Relaxed crystal structures

Pt2SbTe2 (P63/mmc), relaxed in r2SCAN+rVV10:
{"group": "P6_3/mmc", "cell": {"a": 4.091, "c": 16.003}, "sites": [["Pt", "4e", 0, 0, 0.1608], ["Sb", "2c", "1/3", "2/3", 0.25], ["Te", "4f", "2/3", "1/3", 0.0807]]}

PtSbTe (P3m1), relaxed in r2SCAN+rVV10:
{"group": "P3m1", "cell": {"a": 4.029, "c": 5.174}, "sites": [["Pt", "1a", 0, 0, 0], ["Sb", "1b", "1/3", "2/3", 0.2541], ["Te", "1c", "2/3", "1/3", 0.732]]}

Pt4SbTe3 (Pm), relaxed in r2SCAN+rVV10:
{"group": "Pm", "cell": {"a": 6.866, "b": 3.964, "c": 7.057, "beta": 108.96}, "sites": [["Sb", "1a", 0.0989, 0, 0.2967], ["Te", "1b", 0.6048, 0.5, 0.3112], ["Te", "1a", 0.9116, 0, 0.7157], ["Te", "1b", 0.3961, 0.5, 0.7106], ["Pt", "1a", 0.3805, 0, 0.1245], ["Pt", "1b", 0.867, 0.5, 0.1188], ["Pt", "1a", 0.6299, 0, 0.8896], ["Pt", "1b", 0.1354, 0.5, 0.9096]]}
